Relaxed structures from a DFT study of an adlayer of NH2 on Si-terminated TaSi2(10-12)

They can include metastable forms and reference structures, such as a clean host or a free molecule. Learned potentials proposed many of the starting structures, and made any amorphous part.

A slab (H36N18Si60Ta27), relaxed in rev-vdW-DF2 with the first 45 atoms held:
141
Lattice="14.3049 0 0 -4.6427 10.6756 0 0 0 25" pbc="T T F"
Si 10.787 1.638 6
Si 6.519 2.264 6.038
Si -0.298 5.197 6
Si 9.74 5.822 6.038
Si 2.923 8.755 6
Si -1.344 9.381 6.038
Si 13.721 0.529 6.488
Si 2.636 4.087 6.488
Si 5.857 7.646 6.488
Ta 8.317 0.564 6.88
Si 4.068 1.101 6.86
Ta 11.538 4.123 6.88
Si 7.289 4.66 6.86
Ta 0.454 7.681 6.88
Si 10.509 8.218 6.86
Ta 0.257 3.004 7.31
Ta 3.478 6.563 7.31
Ta 6.698 10.121 7.31
Ta 1.67 0.107 7.74
Ta 4.891 3.665 7.74
Ta 8.112 7.224 7.74
Si 9.069 3.049 7.759
Si -2.015 6.607 7.759
Si 1.205 10.166 7.759
Si 12.182 1.921 8.132
Si 1.098 5.48 8.132
Si 4.319 9.038 8.132
Si 6.761 2.045 8.581
Si 2.493 2.671 8.62
Si 9.981 5.604 8.581
Si 5.714 6.229 8.62
Si -1.103 9.162 8.581
Si 8.935 9.788 8.62
Si 9.695 0.936 9.069
Si -1.389 4.494 9.069
Si 1.831 8.053 9.069
Si 0.042 1.508 9.442
Si 3.263 5.067 9.442
Si 6.483 8.625 9.442
Ta 4.291 0.971 9.461
Ta 7.512 4.53 9.461
Ta 10.733 8.088 9.461
Ta 10.536 3.411 9.891
Ta -0.548 6.97 9.891
Ta 2.672 10.528 9.891
Ta 11.939 0.513 10.294
Ta 0.863 4.078 10.326
Ta 4.093 7.644 10.31
Si -2.789 10.547 10.331
Si 5.094 3.428 10.373
Si 8.334 7.009 10.357
Si 8.176 2.308 10.688
Si 11.398 5.882 10.685
Si 0.327 9.447 10.651
Si 2.718 2.373 11.171
Si 5.924 5.899 11.169
Si 1.709 6.62 11.229
Si 9.183 9.5 11.228
Si 12.766 3.069 11.282
Si 4.877 10.19 11.278
Si 5.652 1.321 11.643
Si 8.833 4.888 11.695
Si -2.271 8.5 11.789
Ta 0.243 1.36 12.041
Si 10.366 1.857 11.989
Ta 3.492 4.946 12.038
Si -0.743 5.444 11.992
Ta 6.686 8.537 12.027
Si 2.49 9.047 12.014
Ta 3.404 0.144 12.418
Ta 6.581 3.65 12.609
Ta 9.798 7.194 12.619
Ta 0.097 8.021 12.719
Si 12.261 0.176 12.841
Ta 7.874 0.982 12.83
Ta 11.132 4.582 12.831
Si 4.414 7.282 12.828
Si 1.256 3.658 12.854
Si 7.303 6.359 13.118
Si 3.976 2.761 13.337
Si -3.595 10.056 13.406
Si 9.162 3.104 13.595
Si 1.108 10.234 13.62
Si -1.906 6.762 13.652
Si -0.839 2.119 14.244
Si 2.379 5.705 14.215
Si 5.546 9.268 14.204
N 9.813 8.748 14.338
N 6.691 2.209 14.351
N 6.589 5.205 14.365
N 9.932 5.766 14.396
N 4.09 8.15 14.51
H 8.83 8.991 14.52
N -2.229 10.465 14.542
N 9.11 0.039 14.62
N 12.022 0.984 14.581
N 12.368 3.593 14.587
N 0.984 4.517 14.552
H 5.626 5.449 14.624
N 1.254 7.133 14.56
H 3.204 8.667 14.59
H 5.79 1.855 14.686
H 0.086 5.003 14.656
H 11.146 1.491 14.768
H 9.052 5.386 14.753
H 2.434 0.717 14.986
H 1.683 7.931 15.044
H 9.591 0.831 15.056
N 3.582 2.491 15.08
H -1.448 4.351 15.071
H -1.701 9.774 15.082
H 7.107 2.677 15.163
H 7.119 4.952 15.206
H 10.368 6.234 15.196
H 0.521 6.808 15.205
H 10.26 8.473 15.22
H 12.111 0.239 15.298
H 11.659 3.283 15.265
H 1.035 3.792 15.298
H 4.118 7.445 15.274
H 3.787 10.4 15.325
N 9.443 2.932 15.4
N 1.414 10.025 15.417
N -1.671 6.571 15.463
H 4.037 1.726 15.583
H 3.408 3.271 15.715
H 7.085 8.277 15.736
N 6.492 9.11 15.724
N 0.043 2.098 15.799
N 3.291 5.711 15.77
H 6.438 0.17 15.899
H 0.771 1.387 15.882
H 9.769 3.776 15.878
H 4.045 5.032 15.872
H 8.753 2.473 16.002
H -1.397 7.414 15.976
H 0.615 9.689 15.966
H -2.294 6.019 16.064
H 2.752 5.745 16.64
H 5.963 9.141 16.602
H -0.523 2.096 16.652

A slab (H36N18Si60Ta27), relaxed in rev-vdW-DF2 with the first 45 atoms held:
141
Lattice="14.3049 0 0 -4.6427 10.6756 0 0 0 25" pbc="T T F"
Si 10.787 1.638 6
Si 6.519 2.264 6.038
Si -0.298 5.197 6
Si 9.74 5.822 6.038
Si 2.923 8.755 6
Si -1.344 9.381 6.038
Si 13.721 0.529 6.488
Si 2.636 4.087 6.488
Si 5.857 7.646 6.488
Ta 8.317 0.564 6.88
Si 4.068 1.101 6.86
Ta 11.538 4.123 6.88
Si 7.289 4.66 6.86
Ta 0.454 7.681 6.88
Si 10.509 8.218 6.86
Ta 0.257 3.004 7.31
Ta 3.478 6.563 7.31
Ta 6.698 10.121 7.31
Ta 1.67 0.107 7.74
Ta 4.891 3.665 7.74
Ta 8.112 7.224 7.74
Si 9.069 3.049 7.759
Si -2.015 6.607 7.759
Si 1.205 10.166 7.759
Si 12.182 1.921 8.132
Si 1.098 5.48 8.132
Si 4.319 9.038 8.132
Si 6.761 2.045 8.581
Si 2.493 2.671 8.62
Si 9.981 5.604 8.581
Si 5.714 6.229 8.62
Si -1.103 9.162 8.581
Si 8.935 9.788 8.62
Si 9.695 0.936 9.069
Si -1.389 4.494 9.069
Si 1.831 8.053 9.069
Si 0.042 1.508 9.442
Si 3.263 5.067 9.442
Si 6.483 8.625 9.442
Ta 4.291 0.971 9.461
Ta 7.512 4.53 9.461
Ta 10.733 8.088 9.461
Ta 10.536 3.411 9.891
Ta -0.548 6.97 9.891
Ta 2.672 10.528 9.891
Ta 11.942 0.511 10.285
Ta 0.866 4.079 10.302
Ta 4.094 7.641 10.295
Si 5.111 3.44 10.358
Si 8.332 7.008 10.361
Si -2.782 10.549 10.369
Si 8.177 2.306 10.695
Si 11.406 5.881 10.692
Si 0.32 9.451 10.683
Si 2.702 2.36 11.182
Si 5.925 5.91 11.177
Si 1.688 6.639 11.228
Si 9.171 9.497 11.201
Si 12.768 3.06 11.281
Si 4.886 10.192 11.264
Si 5.624 1.316 11.69
Si 8.856 4.894 11.682
Si -2.226 8.492 11.727
Si 10.376 1.862 11.998
Ta 3.468 4.986 12.005
Si -0.728 5.444 12.002
Ta 6.672 8.529 12.024
Si 2.513 9.04 12.035
Ta 0.258 1.351 12.06
Ta 3.376 0.185 12.584
Ta 6.597 3.653 12.628
Ta 9.802 7.213 12.628
Si 12.241 0.191 12.832
Ta 7.88 0.964 12.829
Si 1.166 3.725 12.824
Ta 11.144 4.574 12.828
Si 4.369 7.321 12.827
Ta 0.105 8.011 12.75
Si 4.14 2.856 13.095
Si 7.305 6.357 13.12
Si -3.743 9.899 13.366
Si 9.159 3.102 13.597
Si 1.15 10.19 13.648
Si -1.89 6.726 13.693
Si -0.826 2.105 14.241
Si 2.394 5.672 14.206
Si 5.575 9.239 14.222
N 3.458 1.753 14.361
N 6.721 2.202 14.39
N 6.589 5.22 14.379
N 9.945 5.757 14.391
N 9.568 8.712 14.36
H 8.565 8.908 14.442
N -2.276 9.901 14.466
N 9.128 0.011 14.608
N 12.048 0.964 14.594
N 12.388 3.566 14.59
N 0.965 4.526 14.56
N 1.304 7.114 14.59
N 4.144 8.098 14.572
H 2.502 1.981 14.662
H 0.088 5.032 14.745
H 9.058 5.382 14.74
H 5.635 5.465 14.673
H -1.844 8.993 14.688
H 11.177 1.47 14.81
H 5.852 1.82 14.772
H 3.264 8.599 14.751
H 9.614 0.811 15.02
H 1.733 7.926 15.046
H -1.438 4.342 15.056
H 4.012 1.436 15.162
H 7.173 2.664 15.185
H 7.139 4.965 15.207
H 10.376 6.225 15.195
H 12.148 0.205 15.297
H 11.675 3.262 15.267
H 1.054 3.786 15.285
H 0.59 6.798 15.259
H 4.24 7.35 15.287
H 9.965 8.472 15.274
H 3.814 10.39 15.33
H -2.269 10.498 15.297
N 9.477 2.913 15.399
N -1.63 6.428 15.503
N 1.453 10.004 15.45
N 3.36 5.546 15.723
N 0.109 2.05 15.786
H 3.908 4.682 15.758
H 7.059 8.268 15.836
N 6.512 9.129 15.759
H 6.512 0.127 15.942
H 0.62 1.17 15.895
H 9.787 3.766 15.874
H 8.804 2.442 16.011
H 0.652 9.679 16.004
H -2.295 5.892 16.074
H -1.336 7.238 16.057
H -0.436 2.198 16.643
H 2.832 5.618 16.6
H 5.966 9.23 16.622

A slab (H36N18Si60Ta27), relaxed in rev-vdW-DF2 with the first 45 atoms held:
141
Lattice="14.3049 0 0 -4.6427 10.6756 0 0 0 25" pbc="T T F"
Si 10.787 1.638 6
Si 6.519 2.264 6.038
Si -0.298 5.197 6
Si 9.74 5.822 6.038
Si 2.923 8.755 6
Si -1.344 9.381 6.038
Si 13.721 0.529 6.488
Si 2.636 4.087 6.488
Si 5.857 7.646 6.488
Ta 8.317 0.564 6.88
Si 4.068 1.101 6.86
Ta 11.538 4.123 6.88
Si 7.289 4.66 6.86
Ta 0.454 7.681 6.88
Si 10.509 8.218 6.86
Ta 0.257 3.004 7.31
Ta 3.478 6.563 7.31
Ta 6.698 10.121 7.31
Ta 1.67 0.107 7.74
Ta 4.891 3.665 7.74
Ta 8.112 7.224 7.74
Si 9.069 3.049 7.759
Si -2.015 6.607 7.759
Si 1.205 10.166 7.759
Si 12.182 1.921 8.132
Si 1.098 5.48 8.132
Si 4.319 9.038 8.132
Si 6.761 2.045 8.581
Si 2.493 2.671 8.62
Si 9.981 5.604 8.581
Si 5.714 6.229 8.62
Si -1.103 9.162 8.581
Si 8.935 9.788 8.62
Si 9.695 0.936 9.069
Si -1.389 4.494 9.069
Si 1.831 8.053 9.069
Si 0.042 1.508 9.442
Si 3.263 5.067 9.442
Si 6.483 8.625 9.442
Ta 4.291 0.971 9.461
Ta 7.512 4.53 9.461
Ta 10.733 8.088 9.461
Ta 10.536 3.411 9.891
Ta -0.548 6.97 9.891
Ta 2.672 10.528 9.891
Ta 11.956 0.519 10.298
Ta 0.872 4.077 10.297
Ta 4.092 7.636 10.297
Si 5.109 3.44 10.363
Si 8.329 6.999 10.363
Si -2.755 10.557 10.363
Si 8.178 2.316 10.687
Si 11.399 5.874 10.687
Si 0.315 9.432 10.687
Si 2.704 2.356 11.18
Si 5.924 5.915 11.18
Si 9.145 9.473 11.18
Si 12.757 3.084 11.265
Si 1.673 6.642 11.265
Si 4.894 10.201 11.265
Si 5.619 1.333 11.701
Si 8.84 4.892 11.701
Si -2.244 8.45 11.701
Ta 0.24 1.415 12.023
Si 10.388 1.886 12.003
Ta 3.46 4.974 12.023
Si -0.696 5.445 12.003
Ta 6.681 8.533 12.023
Si 2.524 9.003 12.003
Ta 3.349 0.097 12.633
Ta 6.57 3.656 12.633
Ta 9.79 7.214 12.633
Si 12.246 0.202 12.836
Ta 7.913 0.992 12.815
Si 1.161 3.76 12.836
Ta 11.133 4.55 12.815
Si 4.382 7.319 12.836
Ta 0.049 8.109 12.815
Si 4.085 2.803 13.13
Si 7.305 6.362 13.13
Si -3.779 9.92 13.13
Si 9.147 3.12 13.603
Si -1.937 6.678 13.603
Si 1.284 10.236 13.603
Si -0.837 2.133 14.218
Si 2.384 5.691 14.218
Si 5.604 9.25 14.218
N 3.351 1.67 14.383
N 6.723 2.207 14.391
N 6.571 5.228 14.382
N 9.944 5.766 14.391
N 9.792 8.787 14.383
N -1.14 9.325 14.391
N 9.163 0.024 14.598
N 12.04 0.989 14.581
N 12.383 3.582 14.597
N 0.956 4.548 14.582
N 1.3 7.14 14.597
N 4.176 8.106 14.582
H 5.837 1.834 14.746
H 2.397 1.924 14.671
H 9.058 5.392 14.747
H 5.619 5.482 14.673
H -2.026 8.951 14.747
H 8.838 9.04 14.672
H 11.166 1.499 14.773
H 0.082 5.058 14.773
H 3.303 8.616 14.774
H 9.635 0.816 15.039
H -1.449 4.374 15.04
H 1.772 7.933 15.039
H 3.894 1.41 15.213
H 7.154 2.676 15.194
H 7.116 4.968 15.212
H 10.376 6.234 15.193
H 10.336 8.526 15.213
H -0.708 9.794 15.194
H 12.135 0.242 15.297
H 11.679 3.28 15.284
H 1.05 3.801 15.297
H 0.595 6.839 15.284
H 4.272 7.359 15.296
H 3.816 10.398 15.284
N 9.461 2.936 15.406
N -1.623 6.493 15.406
N 1.598 10.052 15.406
N 0.13 2.015 15.737
N 3.352 5.573 15.736
N 6.571 9.131 15.737
H 0.678 1.151 15.772
H 3.9 4.709 15.771
H 7.12 8.268 15.771
H 6.553 0.225 15.886
H 9.774 3.784 15.886
H -1.312 7.342 15.886
H 8.792 2.458 16.017
H -2.292 6.014 16.017
H 0.929 9.573 16.017
H -0.399 2.084 16.614
H 2.824 5.643 16.614
H 6.043 9.201 16.614

A slab (H42N21Si60Ta27), relaxed in rev-vdW-DF2 with the first 45 atoms held:
150
Lattice="14.3049 0 0 -4.6427 10.6756 0 0 0 25" pbc="T T F"
Si 10.787 1.638 6
Si 6.519 2.264 6.038
Si -0.298 5.197 6
Si 9.74 5.822 6.038
Si 2.923 8.755 6
Si -1.344 9.381 6.038
Si 13.721 0.529 6.488
Si 2.636 4.087 6.488
Si 5.857 7.646 6.488
Ta 8.317 0.564 6.88
Si 4.068 1.101 6.86
Ta 11.538 4.123 6.88
Si 7.289 4.66 6.86
Ta 0.454 7.681 6.88
Si 10.509 8.218 6.86
Ta 0.257 3.004 7.31
Ta 3.478 6.563 7.31
Ta 6.698 10.121 7.31
Ta 1.67 0.107 7.74
Ta 4.891 3.665 7.74
Ta 8.112 7.224 7.74
Si 9.069 3.049 7.759
Si -2.015 6.607 7.759
Si 1.205 10.166 7.759
Si 12.182 1.921 8.132
Si 1.098 5.48 8.132
Si 4.319 9.038 8.132
Si 6.761 2.045 8.581
Si 2.493 2.671 8.62
Si 9.981 5.604 8.581
Si 5.714 6.229 8.62
Si -1.103 9.162 8.581
Si 8.935 9.788 8.62
Si 9.695 0.936 9.069
Si -1.389 4.494 9.069
Si 1.831 8.053 9.069
Si 0.042 1.508 9.442
Si 3.263 5.067 9.442
Si 6.483 8.625 9.442
Ta 4.291 0.971 9.461
Ta 7.512 4.53 9.461
Ta 10.733 8.088 9.461
Ta 10.536 3.411 9.891
Ta -0.548 6.97 9.891
Ta 2.672 10.528 9.891
Si 5.084 3.461 10.35
Ta 0.869 4.049 10.293
Ta 4.087 7.647 10.297
Ta 11.945 0.503 10.374
Si 8.303 7.044 10.382
Si -2.83 10.548 10.39
Si 11.412 5.889 10.646
Si 0.343 9.453 10.63
Si 8.173 2.319 10.652
Si 5.999 5.963 11.231
Si 1.708 6.627 11.21
Si 2.678 2.384 11.261
Si 12.771 3.007 11.257
Si 9.227 9.502 11.302
Si 4.893 10.169 11.272
Si 5.638 1.321 11.634
Si 8.837 4.941 11.635
Si -2.147 8.451 11.58
Si 10.302 1.853 11.919
Ta 3.502 4.975 12.004
Si -0.646 5.359 12.012
Si 2.5 9.048 11.992
Ta 6.637 8.476 12.087
Ta 0.253 1.367 12.167
Ta 3.435 0.153 12.402
Ta 6.619 3.63 12.506
Ta 9.936 7.175 12.563
Ta 0.128 8.023 12.726
Ta 7.859 1.005 12.799
Ta 11.138 4.617 12.783
Si 4.408 7.31 12.83
Si 1.165 3.743 12.897
Si 12.384 0.064 13.084
Si 4.103 2.836 13.26
Si 9.14 3.165 13.539
Si 1.138 10.223 13.61
Si -1.731 6.639 13.655
Si 7.373 6.811 13.859
H 5.556 5.31 14.08
H -2.533 8.563 14.118
H 10.972 1.827 14.234
N 6.583 5.176 14.181
Si 2.506 5.705 14.238
N -3.568 8.596 14.207
H 8.557 8.879 14.245
N 6.699 2.235 14.301
Si -0.96 2.274 14.281
N 10.006 5.769 14.33
Si 5.432 9.397 14.254
Si -3.867 10.418 14.43
N 2.624 0.144 14.477
N 11.772 1.226 14.466
N 12.296 3.774 14.523
N 1.268 7.051 14.548
N 3.998 8.244 14.46
H 3.093 8.735 14.512
N 8.589 9.864 14.537
N 8.975 0.17 14.589
H 5.811 1.864 14.646
N 1.343 4.353 14.711
H 9.131 5.402 14.704
H 2.621 1.124 14.796
H -1.415 4.504 14.928
H 9.48 0.929 15.055
N 3.754 2.699 15.056
H 7.131 2.691 15.11
H 1.897 3.574 15.122
H 6.775 4.758 15.1
H 10.469 6.202 15.137
H 0.513 6.637 15.115
H 1.651 7.803 15.135
H -1.418 10.3 15.135
H 10.556 8.23 15.154
H 11.635 3.521 15.27
H 0.522 4.444 15.324
H 4.033 7.587 15.269
H 3.633 10.524 15.272
H 11.588 0.759 15.367
N 9.329 3.072 15.353
H 8.009 9.914 15.388
N 1.387 10.048 15.416
N -1.543 6.453 15.474
H 4.147 1.911 15.581
H 3.959 3.559 15.574
N 7.694 7.031 15.644
H 9.701 3.89 15.839
H 4.408 5.513 15.828
N 3.447 5.85 15.78
H 6.354 0.195 15.933
N -0.331 2.397 15.931
H 8.491 7.601 15.932
N 6.12 9.431 15.925
H 0.612 9.633 15.943
H 8.699 2.571 15.982
H -1.317 7.324 15.959
H -2.166 5.906 16.079
H 6.576 8.538 16.169
H 0.241 1.61 16.27
H 7.643 6.223 16.267
N -3.838 10.482 16.253
H -1.021 2.643 16.645
H 5.414 9.642 16.636
H 2.969 5.663 16.665
H 9.692 10.176 16.839
H -2.963 10.496 16.774

A slab (H42N21Si60Ta27), relaxed in rev-vdW-DF2 with the first 45 atoms held:
150
Lattice="14.3049 0 0 -4.6427 10.6756 0 0 0 25" pbc="T T F"
Si 10.787 1.638 6
Si 6.519 2.264 6.038
Si -0.298 5.197 6
Si 9.74 5.822 6.038
Si 2.923 8.755 6
Si -1.344 9.381 6.038
Si 13.721 0.529 6.488
Si 2.636 4.087 6.488
Si 5.857 7.646 6.488
Ta 8.317 0.564 6.88
Si 4.068 1.101 6.86
Ta 11.538 4.123 6.88
Si 7.289 4.66 6.86
Ta 0.454 7.681 6.88
Si 10.509 8.218 6.86
Ta 0.257 3.004 7.31
Ta 3.478 6.563 7.31
Ta 6.698 10.121 7.31
Ta 1.67 0.107 7.74
Ta 4.891 3.665 7.74
Ta 8.112 7.224 7.74
Si 9.069 3.049 7.759
Si -2.015 6.607 7.759
Si 1.205 10.166 7.759
Si 12.182 1.921 8.132
Si 1.098 5.48 8.132
Si 4.319 9.038 8.132
Si 6.761 2.045 8.581
Si 2.493 2.671 8.62
Si 9.981 5.604 8.581
Si 5.714 6.229 8.62
Si -1.103 9.162 8.581
Si 8.935 9.788 8.62
Si 9.695 0.936 9.069
Si -1.389 4.494 9.069
Si 1.831 8.053 9.069
Si 0.042 1.508 9.442
Si 3.263 5.067 9.442
Si 6.483 8.625 9.442
Ta 4.291 0.971 9.461
Ta 7.512 4.53 9.461
Ta 10.733 8.088 9.461
Ta 10.536 3.411 9.891
Ta -0.548 6.97 9.891
Ta 2.672 10.528 9.891
Si 5.085 3.457 10.349
Ta 0.867 4.052 10.32
Ta 4.085 7.645 10.3
Ta 11.946 0.503 10.374
Si 8.305 7.041 10.384
Si -2.829 10.544 10.389
Si 11.412 5.883 10.649
Si 0.345 9.453 10.627
Si 8.172 2.319 10.655
Si 2.702 2.363 11.21
Si 5.998 5.961 11.23
Si 1.704 6.629 11.215
Si 12.772 2.997 11.273
Si 9.23 9.495 11.301
Si 4.895 10.171 11.277
Si 5.637 1.32 11.632
Si 8.829 4.937 11.645
Si -2.149 8.449 11.578
Si 10.307 1.854 11.924
Ta 3.501 4.977 12.012
Si -0.683 5.367 11.955
Si 2.506 9.049 11.997
Ta 6.64 8.474 12.086
Ta 0.263 1.358 12.171
Ta 3.436 0.145 12.404
Ta 6.608 3.631 12.509
Ta 9.94 7.165 12.568
Ta 0.124 8.036 12.724
Ta 7.858 1.006 12.801
Ta 11.137 4.603 12.789
Si 4.417 7.303 12.835
Si 1.261 3.682 12.884
Si 12.405 0.038 13.088
Si 4.053 2.838 13.286
Si 9.135 3.157 13.544
Si -1.728 6.628 13.637
Si 1.141 10.235 13.605
Si 7.372 6.801 13.858
H 5.547 5.313 14.099
H -2.521 8.552 14.116
H 10.994 1.793 14.231
N 6.574 5.171 14.185
Si 2.434 5.731 14.211
N -3.554 8.585 14.213
N 6.679 2.236 14.297
Si -0.948 2.262 14.283
N 10.008 5.76 14.337
H 8.578 8.853 14.25
Si 5.454 9.389 14.261
Si -3.852 10.406 14.433
N 2.627 0.126 14.48
N 11.798 1.2 14.476
N 4.031 8.225 14.482
H 3.138 8.731 14.541
N 8.605 9.839 14.539
N 8.985 0.16 14.587
H 5.787 1.861 14.629
N 12.268 3.737 14.551
N 1.072 4.533 14.597
N 1.282 7.153 14.553
H 9.131 5.399 14.712
H 2.658 1.114 14.797
H 0.172 4.99 14.792
H -1.502 4.466 15.029
H 9.489 0.92 15.053
N 3.686 2.682 15.052
H 7.097 2.692 15.114
H 6.772 4.754 15.103
H 10.469 6.197 15.143
H 1.715 7.93 15.064
H -1.418 10.271 15.131
H 11.571 3.432 15.244
H 0.567 6.8 15.202
H 10.572 8.219 15.16
H 1.154 3.787 15.316
H 4.065 7.557 15.279
H 3.646 10.516 15.274
H 11.606 0.729 15.374
N 9.322 3.061 15.358
H 8.025 9.89 15.39
N 1.401 10.058 15.412
N -1.527 6.436 15.462
H 4.159 1.988 15.637
H 3.571 3.55 15.578
N 7.693 7.023 15.644
H 4.266 5.343 15.83
N 3.345 5.774 15.763
H 6.371 0.214 15.914
N -0.238 2.406 15.902
H 9.672 3.885 15.851
H -1.292 7.311 15.937
H 8.499 7.578 15.936
N 6.14 9.438 15.934
H 0.619 9.664 15.946
H 8.683 2.555 15.974
H -2.184 5.927 16.065
H 6.591 8.543 16.18
H 0.272 1.579 16.253
H 7.614 6.224 16.275
N -3.838 10.474 16.259
H -0.86 2.763 16.632
H 5.43 9.65 16.641
H 2.846 5.688 16.651
H 9.699 10.139 16.839
H -2.963 10.489 16.779

A slab (H42N21Si60Ta27), relaxed in rev-vdW-DF2 with the first 45 atoms held:
150
Lattice="14.3049 0 0 -4.6427 10.6756 0 0 0 25" pbc="T T F"
Si 10.787 1.638 6
Si 6.519 2.264 6.038
Si -0.298 5.197 6
Si 9.74 5.822 6.038
Si 2.923 8.755 6
Si -1.344 9.381 6.038
Si 13.721 0.529 6.488
Si 2.636 4.087 6.488
Si 5.857 7.646 6.488
Ta 8.317 0.564 6.88
Si 4.068 1.101 6.86
Ta 11.538 4.123 6.88
Si 7.289 4.66 6.86
Ta 0.454 7.681 6.88
Si 10.509 8.218 6.86
Ta 0.257 3.004 7.31
Ta 3.478 6.563 7.31
Ta 6.698 10.121 7.31
Ta 1.67 0.107 7.74
Ta 4.891 3.665 7.74
Ta 8.112 7.224 7.74
Si 9.069 3.049 7.759
Si -2.015 6.607 7.759
Si 1.205 10.166 7.759
Si 12.182 1.921 8.132
Si 1.098 5.48 8.132
Si 4.319 9.038 8.132
Si 6.761 2.045 8.581
Si 2.493 2.671 8.62
Si 9.981 5.604 8.581
Si 5.714 6.229 8.62
Si -1.103 9.162 8.581
Si 8.935 9.788 8.62
Si 9.695 0.936 9.069
Si -1.389 4.494 9.069
Si 1.831 8.053 9.069
Si 0.042 1.508 9.442
Si 3.263 5.067 9.442
Si 6.483 8.625 9.442
Ta 4.291 0.971 9.461
Ta 7.512 4.53 9.461
Ta 10.733 8.088 9.461
Ta 10.536 3.411 9.891
Ta -0.548 6.97 9.891
Ta 2.672 10.528 9.891
Si 5.089 3.458 10.335
Ta 4.083 7.649 10.32
Si -2.801 10.552 10.34
Ta 11.967 0.531 10.418
Ta 0.856 4.045 10.355
Si 8.3 7.03 10.363
Si 8.166 2.308 10.659
Si 11.396 5.893 10.672
Si 0.336 9.452 10.65
Si 6.038 6.008 11.223
Si 9.257 9.49 11.224
Si 2.681 2.484 11.303
Si 12.722 3.029 11.267
Si 1.686 6.571 11.251
Si 4.916 10.187 11.303
Si 5.614 1.321 11.638
Si 8.853 4.905 11.582
Si -2.235 8.495 11.664
Ta 0.31 1.364 11.873
Si 10.286 1.858 11.95
Ta 3.638 5.048 11.969
Si 2.49 9.068 12.036
Si -0.741 5.491 12.129
Ta 6.741 8.546 12.149
Ta 3.39 0.19 12.369
Ta 6.605 3.628 12.495
Ta 9.813 7.208 12.558
Ta 0.098 8.022 12.734
Ta 7.834 0.988 12.803
Ta 11.064 4.667 12.861
Si 4.462 7.351 12.863
Si 12.694 0.105 13.105
Si 4.074 2.85 13.249
Si 0.241 3.626 13.18
Si 9.105 3.123 13.565
Si 1.082 10.228 13.647
Si -1.952 6.858 13.659
Si 7.251 6.883 13.945
H 5.56 5.3 14.056
H 11.244 1.849 14.184
N 6.591 5.173 14.164
Si 2.498 5.643 14.157
N 6.649 2.232 14.287
N 9.69 5.76 14.275
Si 5.539 9.451 14.29
N 9.922 8.48 14.416
H -2.083 9.419 14.367
N -2.512 10.36 14.352
H 1.173 1.821 14.475
H 8.844 5.23 14.491
N 1.243 6.992 14.515
N 4.138 8.26 14.54
N 9.017 0.19 14.576
N 12.087 1.373 14.554
H 5.759 1.857 14.623
N 1.388 4.268 14.639
H 3.222 8.725 14.643
Si -4.346 10.311 14.668
H 2.06 3.512 14.908
N 11.9 4.001 14.873
H 9.098 8.135 14.947
H 9.534 0.966 15.002
N 3.664 2.578 15.023
Si -1.053 2.73 14.969
H 10.714 8.132 14.981
H 2.589 0.206 15.108
H 7.071 2.696 15.096
H 6.759 4.786 15.102
H 0.486 6.587 15.083
H 1.642 7.737 15.1
N 0.473 1.488 15.162
H 10.01 6.14 15.173
H -1.996 4.841 15.301
H 4.177 7.535 15.291
H 3.719 10.55 15.304
H 11.796 0.83 15.381
H 3.921 1.655 15.384
N 9.203 3.035 15.401
N 1.42 10.006 15.439
H 11.121 3.697 15.471
H 0.795 4.436 15.47
N -1.871 6.871 15.483
H 4.018 3.282 15.682
N 3.425 5.828 15.716
N 7.621 7.127 15.695
H 4.3 5.309 15.802
H 6.409 0.156 15.938
H 9.349 3.899 15.927
H -1.373 7.647 15.923
N 6.273 9.565 15.916
H 8.587 2.434 15.951
H 0.631 9.635 15.98
H 7.284 9.677 16.047
H 0.943 1.55 16.078
H -2.578 6.519 16.141
H 6.989 7.796 16.152
H 7.719 6.292 16.279
N 9.424 10.057 16.352
H 2.902 5.732 16.592
N -0.875 3.056 16.706
H 9.262 9.134 16.749
H 5.755 10.012 16.674
H 13.929 0.119 17.038
H -1.502 3.681 17.204
H -0.226 2.604 17.344
